Relaxed crystal structures

Ta3Se2 (I4/mmm), relaxed in optB86b-vdW:
{"group": "I4/mmm", "cell": {"a": 3.382, "c": 16.961}, "sites": [["Ta", "2a", 0, 0, 0], ["Ta", "4e", 0, 0, 0.4088], ["Se", "4e", 0, 0, 0.1663]]}

Nb3S2 (I4/mmm), relaxed in optB86b-vdW:
{"group": "I4/mmm", "cell": {"a": 3.339, "c": 15.353}, "sites": [["Nb", "2a", 0, 0, 0], ["Nb", "4e", 0, 0, 0.3932], ["S", "4e", 0, 0, 0.1708]]}

Nb3S2 (I4/mmm), relaxed in r2SCAN:
{"group": "I4/mmm", "cell": {"a": 3.343, "c": 16.229}, "sites": [["Nb", "2a", 0, 0, 0], ["Nb", "4e", 0, 0, 0.3995], ["S", "4e", 0, 0, 0.1621]]}
